Relaxed structures: amorphous SiO2/HfO2 with an oxide layer of 50% B and 50% C

Each slab has the added oxide between SiO2 below and HfO2 above. Learned potentials melted, quenched and relaxed it. DFT then relaxed only its middle, for up to 12 steps.

A slab (B4C4Hf24O110Si24), relaxed in r2SCAN:
166
Lattice="10.5 0 0 0 10.5 0 0 0 30" pbc="T T F"
O 4.485 0.013 5.017
O 4.401 7.62 5.08
O 4.502 2.638 5.564
Si 3.951 9.093 5.616
O 2.312 8.982 5.657
O 3.802 5.15 5.759
Si 5.057 1.201 6.014
O 6.688 1.162 6.179
O 2.048 3.235 6.392
Si 3.596 3.694 6.408
Si 4.222 6.594 6.361
O 0.42 6.954 6.794
Si 1.615 8.083 6.867
O 10.227 4.294 7.017
O 8.996 0.065 7.066
O 5.656 6.439 7.103
O 4.698 9.013 7.08
O 8.428 6.353 7.293
O 2.917 7.122 7.275
Si 7.608 0.792 7.495
O 4.47 0.941 7.531
Si 0.862 3.185 7.492
Si 9.959 5.845 7.533
O 0.477 1.61 7.675
O 0.916 9.347 7.667
Si 10.395 0.1 7.928
O 4.059 3.789 7.955
Si 6.963 6.134 7.995
Si 5.059 10.08 8.228
O 6.933 4.547 8.286
O 8.03 2.126 8.367
O 6.671 10.283 8.394
O 1.39 3.783 8.918
O 10.303 5.845 9.127
Si 7.141 3.222 9.159
O 7.043 6.95 9.42
O 10.041 0.134 9.529
O 5.683 2.6 9.454
Si 4.351 3.53 9.495
O 4.473 9.526 9.599
O 4.452 5.091 9.907
Si 0.626 4.743 9.976
O 9.022 8.466 10.197
O 7.694 3.658 10.607
Si 7.665 7.734 10.728
O 1.335 9.274 10.7
Si 10.188 9.501 10.688
O 3.581 2.85 10.785
Si 4.78 8.812 11.026
O 10.199 3.927 11.061
O 1.528 5.383 11.202
O 4.166 7.323 11.175
O 6.408 8.706 11.217
Si 4.585 5.8 11.346
O 6.158 5.612 11.689
Si 6.923 4.19 11.916
O 8.274 6.949 12.039
O 3.783 9.684 11.986
Si 2.164 9.821 12.013
O 1.776 0.891 12.299
Si 4.173 3.276 12.27
Si 0.558 4.582 12.309
O 9.866 9.686 12.294
O 5.792 3.105 12.354
O 3.845 4.87 12.463
O 7.974 4.505 13.084
O 1.179 3.391 13.186
O 1.48 8.991 13.229
O 10.257 5.63 13.254
Si 8.655 5.978 13.279
B 0.111 9.19 13.373
Si 1.972 1.999 13.457
O 3.543 2.406 13.458
O 5.425 8.113 13.848
C 6.268 8.833 14.195
O 7.126 9.547 14.505
O 10.079 8.921 14.575
O 8.112 6.544 14.689
O 1.503 1.494 14.908
O 9.263 2.843 15.034
C 6.098 3.417 15.142
O 5.756 4.514 15.076
O 6.436 2.295 15.182
C 10.074 3.446 15.585
B 1.252 0.45 15.738
O 2.085 9.841 15.838
B 8.488 6.959 15.944
O 4.887 0.087 16.002
O 0.402 4.064 16.134
O 9.775 6.95 16.345
O 0.085 0.322 16.444
Hf 0.295 8.655 16.421
O 5.155 8.013 16.709
O 7.539 7.472 16.831
O 2.181 7.596 17.088
Hf 3.735 9.444 17.122
Hf 6.004 1.108 17.206
B 6.219 7.534 17.33
C 2.389 6.365 17.543
O 3.575 5.895 17.558
O 7.994 1.593 17.679
O 5.755 3.099 17.661
O 8.687 4.358 17.84
O 2.979 3.092 17.86
O 9.497 9.161 17.916
O 1.398 5.723 17.977
O 0.53 2.191 18.223
O 4.395 0.689 18.428
Hf 9.623 0.785 18.38
O 2.013 10.28 18.397
O 6.666 9.973 18.466
Hf 0.002 4.309 18.618
Hf 4.313 4.218 18.706
O 6.298 7.221 18.697
Hf 7.406 3.373 18.957
Hf 2.34 1.768 19.118
O 3.986 8.604 19.096
Hf 8.017 8.576 19.175
O 6.075 4.651 19.751
O 9.146 2.667 19.908
O 9.929 5.542 20.007
Hf 5.518 0.005 20.109
O 6.239 1.9 20.116
Hf 2.292 9.241 20.093
O 8.891 10.238 20.087
O 1.25 3.565 20.22
O 3.538 5.551 20.159
Hf 4.887 7.06 20.264
O 3.769 2.927 20.439
O 0.631 8.41 20.554
O 1.091 0.896 20.713
O 6.269 8.72 20.82
O 3.547 0.224 20.893
O 8.655 7.765 21.008
O 3.355 7.975 21.453
Hf 10.325 2.62 21.561
Hf 2.562 4.399 21.623
Hf 5.258 2.595 21.927
Hf 9.977 6.21 21.872
Hf 9.864 9.547 21.866
O 5.785 6.452 21.969
O 6.038 0.549 22.097
O 1.493 5.92 22.242
Hf 2.397 0.828 22.477
O 9.587 4.253 22.523
O 9.545 1.085 22.62
O 1.645 2.757 22.649
Hf 7.259 7.872 22.558
O 7.066 2.96 22.815
O 4.279 4.38 22.751
O 1.111 9.883 22.781
O 0.025 7.794 23.029
Hf 2.116 7.952 23.032
O 8.201 9.551 23.176
O 4.113 1.571 23.301
O 8.322 6.293 23.265
Hf 7.835 1.209 23.735
O 3.233 9.685 23.733
Hf 5.153 10.136 23.714
Hf 4.92 6.094 23.774
Hf 7.959 4.336 23.95
O 5.718 8.164 23.885
O 3.166 6.825 24.276
O 6.305 5.095 24.748
O 6.393 0.517 24.905
O 8.557 2.681 24.854

A slab (B4C4Hf24O110Si24), relaxed in r2SCAN:
166
Lattice="10.5 0 0 0 10.5 0 0 0 30" pbc="T T F"
O 0.985 2.749 5.477
O 1.237 5.369 5.604
O 4.037 5.784 5.675
O 2.299 7.861 5.829
O 2.121 0.061 5.851
O 10.129 0.573 5.852
O 9.185 4.072 6.06
Si 1.067 1.28 6.186
O 7.373 2.01 6.239
Si 0.334 4.105 6.175
O 6.572 4.59 6.163
Si 2.515 6.272 6.152
O 6.233 7.219 6.223
O 8.583 8.67 6.157
Si 5.492 5.781 6.489
Si 7.741 3.559 6.691
Si 1.964 9.177 6.726
O 6.373 9.893 6.696
Si 9.562 9.841 6.765
Si 7.108 8.425 6.856
Si 7.122 0.737 7.254
O 0.416 9.106 7.276
O 8.574 0.166 7.782
O 1.441 1.63 7.755
O 0.587 4.054 7.775
O 2.531 6.176 7.77
O 5.068 5.57 8.049
O 2.905 9.26 8.052
O 7.752 3.458 8.347
O 3.155 3.699 8.32
O 7.347 8.009 8.415
O 6.284 1.317 8.511
Si 1.657 3.068 8.492
Si 3.575 5.255 8.604
Si 6.914 2.527 9.421
Si 2.631 9.338 9.629
Si 7.824 8.237 9.912
O 1.199 8.641 9.986
O 9.105 9.238 9.974
O 1.317 3.038 10.063
O 3.466 5.645 10.143
O 2.587 0.357 10.247
O 5.869 3.527 10.179
O 3.761 8.566 10.495
O 7.669 1.759 10.667
O 6.567 8.857 10.709
O 8.299 6.923 10.76
Si 10.439 9.14 10.876
O 0.318 0.071 11.516
Si 1.886 0.427 11.732
Si 1.295 3.296 11.658
Si 3.46 5.506 11.744
Si 6.1 3.935 11.752
O 7.638 4.436 11.939
O 10.286 3.734 12.047
O 2.313 4.453 12.143
O 10.174 8.134 12.108
Si 3.592 8.46 12.115
Si 7.264 1.487 12.239
O 4.944 4.974 12.196
O 1.871 1.92 12.347
Si 8.834 7.256 12.29
Si 6.477 9.008 12.317
O 3.107 6.936 12.429
O 6.643 0.065 12.617
O 6.076 2.555 12.618
O 2.622 9.71 12.579
Si 9.02 4.415 12.808
O 5.022 8.582 12.857
O 7.628 8.091 13
O 9.276 5.969 13.126
O 8.573 1.605 13.162
O 8.856 3.664 14.234
B 8.957 2.285 14.295
O 2.301 3.413 15.289
O 5.465 5.85 15.336
O 9.43 1.687 15.388
O 9.298 9.153 15.638
C 3.185 3.071 15.94
C 4.92 6.655 15.95
O 4.76 10.258 15.932
C 5.849 0.139 16.051
O 6.939 0.543 16.127
B 9.326 8.003 16.419
O 10.345 4.548 16.537
O 4.321 7.473 16.538
O 4.115 2.719 16.564
Hf 9.693 0.227 16.687
C 9.281 4.221 16.792
O 0.071 7.55 16.827
O 1.158 0.306 16.866
O 8.104 7.538 16.87
O 8.186 3.896 17.085
B 2.15 0.048 17.729
O 8.841 1.121 18.332
O 2.414 9.276 18.251
O 9.485 9.231 18.449
O 2.788 1.041 18.47
O 5.887 9.094 18.592
O 5.847 3.844 18.658
O 2.597 3.923 18.673
O 5.874 6.602 18.655
O 2.445 6.769 18.703
Hf 0.593 7.79 18.738
O 5.896 1.371 18.762
Hf 7.623 7.823 18.798
O 9.396 6.55 18.868
Hf 4.224 7.85 18.923
Hf 7.545 2.641 19.01
Hf 4.15 2.765 19.061
O 9.668 3.351 19.277
Hf 9.361 0.027 20.067
B 0.208 2.96 20.081
Hf 2.458 5.265 20.149
Hf 5.942 10.455 20.146
Hf 5.913 5.266 20.197
O 0.71 9.503 20.239
Hf 9.419 5.252 20.311
O 7.717 9.375 20.297
Hf 2.499 10.482 20.255
O 7.636 4.147 20.392
O 4.102 9.326 20.363
O 0.49 1.658 20.478
O 4.204 4.131 20.59
O 0.688 6.616 20.617
O 4.184 6.677 20.608
O 7.615 6.653 20.641
O 4.066 1.417 20.672
O 7.689 1.418 20.652
O 0.775 4.057 20.682
O 2.401 0.281 22.316
O 5.91 0.284 22.313
O 9.411 0.284 22.309
O 2.399 5.533 22.317
O 5.909 5.538 22.313
O 9.406 5.537 22.32
O 2.404 2.805 22.515
O 5.907 2.809 22.506
O 9.405 2.811 22.507
O 2.414 8.058 22.512
O 5.913 8.061 22.504
O 9.416 8.059 22.512
Hf 0.653 1.691 22.799
Hf 4.157 1.693 22.801
Hf 7.658 1.693 22.794
Hf 0.663 6.941 22.806
Hf 4.163 6.944 22.799
Hf 7.663 6.944 22.8
Hf 2.405 4.276 23.901
Hf 5.908 4.278 23.895
Hf 9.405 4.277 23.901
Hf 2.414 9.527 23.901
Hf 5.916 9.526 23.896
Hf 9.416 9.529 23.896
O 0.657 0.316 24.27
O 4.16 0.318 24.269
O 7.667 0.318 24.264
O 0.651 3.124 24.327
O 4.159 3.128 24.326
O 7.655 3.127 24.323
O 0.657 5.566 24.277
O 4.155 5.568 24.267
O 7.654 5.57 24.273
O 0.668 8.374 24.333
O 4.169 8.376 24.327
O 7.662 8.377 24.325

A slab (B4C4Hf24O110Si24), relaxed in r2SCAN:
166
Lattice="10.5 0 0 0 10.5 0 0 0 30" pbc="T T F"
O 5.09 1.649 5.506
O 2.459 2.173 5.522
O 3.092 10.142 5.489
O 7.808 2.2 5.771
O 2.63 7.328 5.796
Si 3.602 1.123 5.991
O 6.095 4.151 6.033
O 10.441 2.784 6.086
O 9.418 0.23 6.249
Si 6.279 2.517 6.223
O 2.141 4.635 6.179
O 0.182 6.115 6.241
Si 3.26 8.761 6.339
Si 1.507 3.139 6.418
Si 9.194 1.832 6.548
Si 1.749 6.162 6.572
O 4.846 8.746 6.562
O 8.343 5.433 6.678
O 9.32 8.074 6.806
Si 6.777 5.261 7.023
O 6.265 6.781 6.978
O 7.219 9.412 7.101
Si 9.443 6.507 7.177
Si 8.832 9.543 7.202
Si 6.088 8.315 7.469
O 3.617 1.126 7.622
O 6.202 2.205 7.822
O 2.619 8.9 7.817
O 1.699 2.822 8.013
O 8.988 1.961 8.172
O 1.749 6.509 8.179
O 6.53 4.688 8.523
Si 3.077 2.262 8.649
O 4.138 3.494 8.749
O 9.324 9.931 8.701
O 9.465 6.393 8.809
Si 5.746 3.326 8.9
Si 2.61 7.685 8.891
O 5.972 8.357 9.101
Si 9.573 0.894 9.247
O 3.969 6.852 9.205
O 0.654 0.87 9.544
O 1.749 8.214 10.139
O 2.838 1.826 10.215
Si 5.157 7.481 10.165
Si 9.356 5.868 10.34
O 6.423 2.991 10.377
O 8.829 4.318 10.46
O 8.806 1.098 10.628
O 5.791 6.138 10.739
Si 1.471 1.256 10.88
O 0.277 6.235 11.072
O 8.248 6.687 11.198
Si 7.62 3.587 11.331
Si 0.828 7.735 11.393
O 5.069 8.494 11.46
O 0.447 2.217 11.738
O 10.042 8.683 11.713
O 1.678 0.024 11.886
Si 6.898 6.152 11.911
Si 9.457 1.597 12.029
O 3.449 5.063 12.193
O 7.512 9.38 12.168
O 6.979 4.639 12.391
O 8.354 2.67 12.458
O 1.843 8.001 12.641
C 3.526 3.998 12.651
Si 6.161 8.665 12.693
Si 9.014 9.346 12.784
O 9.52 0.369 13.055
O 3.604 2.929 13.105
O 6.516 7.128 13.122
Si 2.144 9.548 13.069
O 3.688 9.96 13.221
O 0.883 4.531 13.598
O 5.711 9.364 14.083
O 8.932 8.669 14.234
B 4.403 9.615 14.325
C 0.11 4.173 14.389
O 1.569 9.636 14.606
O 10.401 7.009 15.117
O 9.84 3.797 15.182
O 5.606 4.845 15.342
B 9.601 8.105 15.276
O 3.79 9.41 15.528
B 2.416 9.213 15.621
C 6.596 5.036 15.896
O 7.603 5.237 16.459
O 9.506 8.581 16.586
O 1.967 8.547 16.714
O 1.603 5.014 16.82
Hf 0.604 6.893 16.993
O 6.618 8.652 16.978
O 2.819 3.12 17.101
C 1.908 3.952 17.439
B 5.887 7.848 17.741
Hf 8.232 9.317 18.082
O 4.582 7.882 18.169
O 9.238 0.54 18.331
O 9.635 6.439 18.252
O 1.282 3.577 18.526
O 6.634 6.904 18.536
O 1.396 0.089 18.634
O 3.898 0.169 18.633
O 6.777 0.26 18.653
O 9.097 3.625 18.657
O 6.583 3.672 18.703
Hf 2.589 1.749 18.841
O 1.57 7.226 18.756
Hf 2.706 8.949 18.873
Hf 7.953 5.301 18.969
Hf 7.892 1.972 19.111
O 9.352 8.807 19.693
O 4.176 5.45 19.906
O 4.028 2.274 20.022
Hf 5.367 0.027 20.112
Hf 10.454 0.12 20.075
Hf 10.474 3.727 20.207
Hf 5.233 3.842 20.21
Hf 0.11 7.034 20.161
Hf 5.219 7.136 20.164
O 3.973 8.806 20.43
O 1.341 1.899 20.5
O 9.303 1.868 20.52
O 9.228 5.417 20.503
O 6.646 5.449 20.648
O 1.264 8.93 20.602
O 6.52 8.89 20.572
O 6.537 1.85 20.651
O 1.221 5.342 20.651
O 5.406 0.147 22.275
O 0.157 0.152 22.263
O 0.152 3.647 22.264
O 5.402 3.642 22.277
O 0.154 7.149 22.265
O 5.403 7.138 22.277
O 2.686 0.146 22.459
O 7.934 0.145 22.469
O 7.929 3.642 22.477
O 2.682 3.651 22.461
O 2.683 7.149 22.461
O 7.932 7.144 22.472
Hf 1.568 1.898 22.742
Hf 1.567 5.399 22.745
Hf 1.569 8.899 22.745
Hf 6.817 1.892 22.764
Hf 6.817 5.393 22.763
Hf 6.821 8.894 22.759
Hf 4.152 0.145 23.856
Hf 9.409 0.145 23.854
Hf 4.151 3.646 23.858
Hf 9.409 3.643 23.856
Hf 4.151 7.145 23.858
Hf 9.407 7.145 23.855
O 0.205 1.898 24.221
O 5.447 1.892 24.236
O 0.203 5.396 24.222
O 5.448 5.391 24.236
O 0.203 8.9 24.22
O 5.447 8.895 24.226
O 3.005 1.897 24.272
O 8.262 1.892 24.289
O 3.005 5.399 24.277
O 8.263 5.396 24.285
O 3.004 8.897 24.28
O 8.261 8.896 24.285

A slab (B4C4Hf24O110Si24), relaxed in r2SCAN:
166
Lattice="10.5 0 0 0 10.5 0 0 0 30" pbc="T T F"
O 4.387 8.602 5.459
O 2.157 7.042 5.599
O 7.006 9.18 5.624
O 1.742 9.541 5.677
O 4.971 0.527 5.869
O 9.665 8.575 5.886
Si 2.89 8.423 6.034
Si 5.517 9.542 6.175
O 5.868 2.868 6.313
O 2.182 4.626 6.338
O 10.315 5.756 6.278
O 10.125 0.453 6.406
O 7.888 6.806 6.382
O 8.047 4.34 6.483
Si 8.16 8.385 6.457
Si 0.329 9.527 6.496
O 3.144 2.26 6.621
Si 1.388 6 6.576
Si 4.702 1.822 6.78
O 0.4 2.81 6.797
Si 8.85 5.644 6.947
Si 1.938 3.24 7.101
Si 7.188 3.207 7.205
Si 9.874 1.693 7.378
O 8.286 2.009 7.36
O 3.113 8.473 7.651
O 5.635 9.435 7.789
O 0.643 9.047 8.034
O 1.496 6.551 8.107
O 8.072 8.752 8.052
O 4.987 1.571 8.373
O 8.966 5.626 8.57
Si 1.843 8.073 8.575
O 1.97 3.516 8.686
O 6.578 3.609 8.675
O 10.328 1.296 8.863
Si 6.776 9.222 8.915
Si 5.497 2.681 9.461
O 7.302 0.017 9.743
O 4.167 3.381 10.019
O 6.046 8.276 10.03
Si 2.588 3.076 10.098
Si 9.267 5.755 10.134
O 2.181 8.224 10.133
Si 0.459 1.125 10.322
O 2.049 1.543 10.336
O 0.361 5.881 10.433
O 8.531 7.065 10.747
O 6.19 2.107 10.785
O 0.126 10.137 10.88
Si 6.823 0.687 11.146
O 8.786 4.502 11.068
O 10.208 2.147 11.333
O 2.075 4.013 11.283
Si 5.639 8.609 11.578
Si 1.243 5.317 11.677
Si 2.529 8.011 11.707
O 5.723 10.209 11.807
O 4.12 8.2 11.944
O 2.255 6.478 12.144
O 8.007 0.896 12.194
Si 8.283 7.364 12.333
Si 0.071 9.609 12.434
O 6.754 7.886 12.524
Si 9.349 1.675 12.628
O 1.564 8.959 12.627
Si 9.169 4.577 12.671
O 9.422 8.478 12.719
O 0.245 4.909 12.876
O 8.399 5.949 13.165
O 10.244 0.466 13.32
O 8.921 3.096 13.333
O 4.927 5.016 13.825
C 4.551 5.916 14.427
O 4.164 6.886 14.966
O 8.916 4.703 15.762
C 8.002 4.016 15.956
O 7.076 3.333 16.12
O 5.952 9.095 16.147
O 3.23 9.819 16.053
O 7.754 0.193 16.337
O 4.001 2.537 16.374
O 0.432 6.776 16.395
B 10.47 7.946 16.39
O 10.041 9.127 16.359
B 6.494 10.25 16.531
O 10.172 1.851 16.656
O 4.295 4.715 16.749
Hf 4.26 8.208 16.84
C 4.405 3.545 17.076
B 0.686 2.563 17.204
O 5.654 0.642 17.319
Hf 3.548 0.725 17.28
O 0.805 3.878 17.446
Hf 9.337 0.234 17.505
O 1.748 1.725 17.772
O 2.833 7.024 17.767
Hf 1.344 5.762 18.046
O 5.356 7.264 18.211
O 4.932 3.223 18.307
O 7.991 5.357 18.53
O 8.047 7.664 18.462
O 3.836 9.423 18.497
O 0.284 9.943 18.836
O 7.706 2.758 18.98
C 7.888 6.538 19
O 7.805 10.472 18.995
Hf 6.17 1.387 19.141
O 9.853 1.725 19.283
O 0.371 6.853 19.292
O 2.804 5.046 19.402
O 3.792 1.296 19.467
Hf 4.097 6.745 19.582
Hf 1.315 1.33 19.728
B 8.892 2.573 19.685
Hf 3.872 3.559 20.201
Hf 0.564 8.599 20.237
Hf 7.285 8.889 20.22
O 5.223 5.189 20.317
O 7.518 6.547 20.267
Hf 7.128 4.423 20.361
Hf 3.894 9.82 20.469
O 5.844 10.493 20.505
O 2.57 7.929 20.656
O 2.084 2.779 20.821
O 5.777 2.78 20.767
O 8.942 3.284 20.825
O 5.354 8.083 20.77
O 1.936 10.342 20.763
O 9.144 8.474 20.874
O 0.368 4.066 22.483
O 3.869 4.066 22.485
O 7.37 4.063 22.484
O 0.376 9.317 22.479
O 3.875 9.312 22.48
O 7.37 9.315 22.483
O 0.369 1.54 22.677
O 3.872 1.538 22.671
O 7.367 1.538 22.675
O 0.366 6.789 22.678
O 3.869 6.787 22.681
O 7.374 6.785 22.672
Hf 2.12 2.656 22.963
Hf 5.618 2.658 22.966
Hf 9.118 2.655 22.966
Hf 2.119 7.903 22.963
Hf 5.622 7.903 22.964
Hf 9.119 7.905 22.963
Hf 0.371 0.068 24.064
Hf 3.872 0.068 24.062
Hf 7.368 0.07 24.066
Hf 0.365 5.318 24.069
Hf 3.866 5.317 24.071
Hf 7.37 5.319 24.068
O 2.117 4.022 24.439
O 5.616 4.025 24.441
O 9.117 4.025 24.439
O 2.124 9.272 24.435
O 5.623 9.275 24.437
O 9.123 9.278 24.431
O 2.123 1.214 24.487
O 5.617 1.218 24.494
O 9.117 1.218 24.493
O 2.113 6.464 24.493
O 5.622 6.466 24.491
O 9.115 6.47 24.498

A slab (B4C4Hf24O110Si24), relaxed in r2SCAN:
166
Lattice="10.5 0 0 0 10.5 0 0 0 29" pbc="T T F"
O 1.002 2.716 5.044
O 2.104 0.169 5.106
O 2.278 7.878 5.065
O 9.487 4.816 5.161
O 1.642 5.239 5.172
O 3.65 2.209 5.309
O 10.461 9.365 5.368
Si 0.465 4.179 5.586
Si 1.547 9.244 5.647
Si 2.14 1.703 5.658
O 7.857 9.764 5.714
O 6.905 5.936 5.809
O 4.192 6.049 5.751
Si 2.596 6.413 5.77
O 9.032 7.354 5.752
O 5.622 3.816 5.908
Si 8.516 5.862 6.022
O 6.033 1.217 6.08
Si 9.152 8.893 6.18
Si 4.952 2.414 6.256
Si 5.515 5.344 6.423
Si 6.982 0.121 6.783
O 0.287 3.91 7.176
O 2.01 1.713 7.294
O 2.138 6.531 7.325
O 1.738 9.137 7.251
O 8.753 5.523 7.586
O 6.092 9.52 7.613
O 8.085 0.843 7.766
O 4.447 2.524 7.807
O 9.304 9.105 7.815
O 5.449 5.414 8.059
Si 2.284 7.912 8.148
O 3.814 0.083 8.174
Si 3.244 1.565 8.337
Si 9.769 4.477 8.276
O 3.886 8.082 8.396
Si 4.805 9.402 8.584
Si 8.952 10.379 8.784
O 8.854 3.363 9.021
O 0.171 5.211 9.38
O 1.314 7.86 9.413
O 10.288 0.394 9.606
Si 5.395 5.214 9.673
O 2.902 1.793 9.876
O 7.914 10.141 10.018
O 4.062 4.373 10.134
O 5.229 9.527 10.119
O 6.782 4.54 10.225
Si 8.105 3.61 10.447
O 5.182 6.641 10.448
O 7.592 2.177 11
Si 0.175 5.113 10.987
Si 1.218 7.82 11.015
Si 0.123 0.206 11.224
Si 7.793 0.597 11.343
O 9.285 4.32 11.383
O 1.609 4.466 11.405
Si 2.884 1.486 11.47
Si 3.228 4.337 11.55
O 0.235 6.64 11.545
O 2.752 7.636 11.457
O 0.598 9.198 11.542
Si 4.228 7.032 11.717
Si 5.133 9.784 11.704
O 1.315 1.168 11.753
O 3.844 0.26 11.937
O 9.252 0.482 12.063
O 6.511 0.027 12.165
O 3.406 2.85 12.196
O 3.88 5.577 12.422
O 4.975 8.315 12.43
O 8.328 6.114 13.937
O 7.063 2.951 14.043
C 6.342 3.792 14.385
C 8.555 7.07 14.554
O 5.612 4.637 14.704
O 8.773 8.036 15.159
O 3.655 6.967 15.469
O 8.863 0.594 15.771
C 4.445 6.681 16.249
C 9.621 0.003 16.395
O 2.668 0.914 16.844
O 7.909 4.703 16.835
O 5.26 6.387 17.039
O 10.405 9.886 17.019
O 0.765 2.382 17.354
O 6.046 3.194 17.36
O 9.951 5.931 17.376
O 4.689 10.14 17.383
B 3.807 0.614 17.56
B 1.647 1.429 17.601
B 6.892 4.179 17.598
B 9.056 4.97 17.557
O 3.952 1.402 18.745
O 9.186 4.174 18.733
O 1.505 0.868 18.943
O 6.747 4.754 18.93
O 9.442 1.008 19.104
O 4.195 4.598 19.112
O 4.138 7.95 19.071
O 6.643 8.015 19.079
O 1.398 8.097 19.067
O 9.396 8.152 19.067
O 6.51 1.002 19.212
O 1.258 4.596 19.212
Hf 0.18 6.458 19.227
Hf 5.425 9.652 19.243
Hf 0.109 2.789 19.303
Hf 5.355 2.813 19.294
Hf 5.278 6.333 19.469
Hf 0.03 9.77 19.456
Hf 7.998 1.032 20.579
Hf 2.789 1.092 20.607
Hf 8.036 4.512 20.595
Hf 2.747 4.57 20.586
O 9.173 6.195 20.599
Hf 8.01 8.039 20.574
Hf 2.755 8.062 20.579
O 3.921 9.901 20.62
O 3.895 2.772 20.834
O 9.145 2.831 20.833
O 3.889 6.308 20.936
O 9.142 9.796 20.925
O 1.356 2.691 20.971
O 6.603 2.919 20.958
O 6.629 6.261 21.037
O 1.392 6.376 21.028
O 6.645 9.727 21.032
O 1.376 9.839 21.036
O 2.519 1.056 22.703
O 7.766 1.052 22.691
O 2.523 4.554 22.71
O 7.769 4.559 22.694
O 2.52 8.049 22.703
O 7.768 8.051 22.698
O 5.24 1.045 22.891
O 10.495 1.055 22.893
O 5.245 4.548 22.9
O 10.496 4.551 22.897
O 5.243 8.045 22.898
O 10.494 8.053 22.891
Hf 1.113 2.803 23.192
Hf 6.356 2.797 23.175
Hf 1.114 6.302 23.188
Hf 6.362 6.298 23.185
Hf 1.111 9.802 23.183
Hf 6.357 9.797 23.18
Hf 3.775 1.044 24.288
Hf 9.023 1.052 24.277
Hf 3.779 4.545 24.293
Hf 9.023 4.551 24.28
Hf 3.775 8.043 24.288
Hf 9.026 8.052 24.28
O 7.731 2.804 24.643
O 7.731 9.807 24.649
O 2.484 2.796 24.666
O 4.927 2.791 24.71
O 10.171 2.8 24.712
O 2.483 6.304 24.665
O 4.927 6.293 24.715
O 7.733 6.303 24.659
O 10.173 6.304 24.706
O 2.484 9.801 24.654
O 4.926 9.794 24.713
O 10.173 9.802 24.706

A slab (B4C4Hf24O110Si24), relaxed in r2SCAN:
166
Lattice="10.5 0 0 0 10.5 0 0 0 30" pbc="T T F"
O 3.56 4.599 5.441
O 1.228 3.155 5.643
O 6.222 5.467 5.695
O 5.62 2.829 5.767
O 1.014 5.761 5.793
O 0.452 0.403 6.038
Si 5.069 4.354 6.087
Si 2.032 4.522 6.092
O 8.871 6.285 6.108
O 6.392 0.08 6.152
O 6.923 8.059 6.216
O 0.21 8.219 6.298
Si 7.275 6.494 6.45
Si 0.953 1.858 6.604
Si 10.4 6.647 6.595
Si 6.131 1.59 6.719
Si 7.186 9.444 7.03
Si 10.399 9.663 6.971
O 8.786 9.761 7.141
O 2.431 1.623 7.214
O 7.603 1.926 7.278
O 10.278 2.245 7.658
O 4.848 4.446 7.694
O 2.263 4.556 7.704
O 5.017 1.381 7.872
O 8.531 4.134 8.034
O 7.056 6.276 8.041
Si 8.781 2.547 8.166
O 0.083 6.417 8.205
Si 3.51 1.493 8.406
O 0.661 9.747 8.416
O 6.623 9.384 8.566
Si 3.548 4.322 8.663
Si 7.683 5.137 8.972
O 3.064 0.186 9.215
O 3.448 2.837 9.31
O 8.623 2.093 9.695
Si 1.561 10.266 9.663
Si 10.322 6.048 9.751
O 6.571 4.417 9.875
O 3.63 5.372 9.864
O 8.758 5.747 9.986
Si 6.564 9.365 10.188
O 0.825 1.05 10.339
O 0.65 4.749 10.293
O 7.444 8.098 10.741
O 7.054 0.302 10.801
O 0.07 7.256 10.794
O 5.068 9.069 10.772
O 1.816 9.174 10.816
Si 8.014 1.578 11.103
Si 6.548 4.287 11.496
Si 3.803 5.289 11.476
O 7.269 2.858 11.827
Si 0.374 1.345 11.878
O 4.992 4.281 11.921
Si 0.942 4.441 11.881
O 4.047 6.814 11.907
O 9.27 1.087 12.011
O 7.148 5.669 12.132
Si 4.652 8.287 12.143
O 0.615 2.905 12.241
O 2.497 4.702 12.185
Si 7.38 7.29 12.168
Si 10.358 7.126 12.412
Si 1.879 9.322 12.434
O 1.244 0.295 12.793
O 0.102 5.541 12.753
O 8.835 7.515 12.864
O 6.086 7.995 12.932
O 3.454 9.136 12.871
O 0.94 8.147 13.06
O 7.248 10.454 14.595
C 7.5 9.492 15.197
O 5.187 2.243 15.49
O 10.39 6.827 15.533
O 3.715 7.326 15.553
O 7.71 8.506 15.773
C 5.11 1.298 16.141
C 4.355 6.579 16.144
C 9.584 6.309 16.166
O 0.082 2.17 16.258
B 1.335 1.714 16.657
B 9.345 1.75 16.703
O 2.425 2.609 16.694
O 5.055 5.826 16.71
O 5.072 0.326 16.792
O 8.741 5.779 16.784
O 8.405 2.825 16.876
O 8.934 0.509 17.018
O 1.574 0.46 17.075
O 1.996 4.915 17.154
B 2.713 3.78 17.333
B 7.478 2.851 17.85
O 3.719 3.839 18.355
O 7.038 4.051 18.425
O 7.051 1.741 18.587
O 10.354 6.705 18.833
O 3.452 9.282 18.78
O 10.42 9.414 18.834
O 10.3 4.213 18.875
O 3.413 6.466 18.932
O 6.866 6.569 18.911
O 6.866 9.566 18.853
Hf 8.761 0.082 19.015
O 3.457 1.281 18.975
O 10.428 1.438 19.012
Hf 1.478 5.454 19.024
Hf 1.655 0.096 19.051
Hf 5.135 5.405 19.096
Hf 8.678 5.431 19.164
Hf 5.047 10.452 19.194
Hf 3.442 2.698 20.318
O 1.796 3.907 20.33
Hf 6.935 2.751 20.443
Hf 10.441 2.812 20.376
O 5.198 3.907 20.45
Hf 3.365 7.949 20.362
Hf 6.915 8.053 20.356
Hf 10.422 8.072 20.374
O 8.547 3.951 20.593
O 1.688 9.138 20.596
O 8.649 9.119 20.573
O 5.126 9.096 20.671
O 5.284 1.333 20.77
O 1.687 1.418 20.822
O 8.554 1.362 20.767
O 1.619 6.623 20.804
O 5.153 6.572 20.801
O 8.665 6.612 20.812
O 3.406 2.506 22.483
O 6.908 2.509 22.48
O 10.4 2.512 22.485
O 3.422 7.755 22.476
O 6.915 7.758 22.476
O 10.408 7.76 22.483
O 3.414 5.228 22.676
O 6.914 5.23 22.679
O 10.414 5.234 22.686
O 3.41 10.48 22.672
O 6.915 10.483 22.671
O 10.412 10.482 22.675
Hf 1.661 1.096 22.966
Hf 5.162 1.097 22.961
Hf 8.662 1.101 22.963
Hf 1.666 6.343 22.966
Hf 5.166 6.346 22.963
Hf 8.662 6.349 22.968
Hf 3.412 3.759 24.069
Hf 6.911 3.76 24.069
Hf 10.409 3.76 24.073
Hf 3.416 9.008 24.061
Hf 6.915 9.011 24.061
Hf 10.413 9.012 24.066
O 1.656 2.464 24.439
O 5.161 2.466 24.436
O 8.655 2.467 24.441
O 1.671 7.714 24.433
O 5.17 7.716 24.434
O 8.659 7.719 24.441
O 1.666 4.906 24.498
O 5.16 4.909 24.494
O 8.661 4.91 24.498
O 1.664 10.155 24.492
O 5.163 10.159 24.486
O 8.665 10.161 24.489
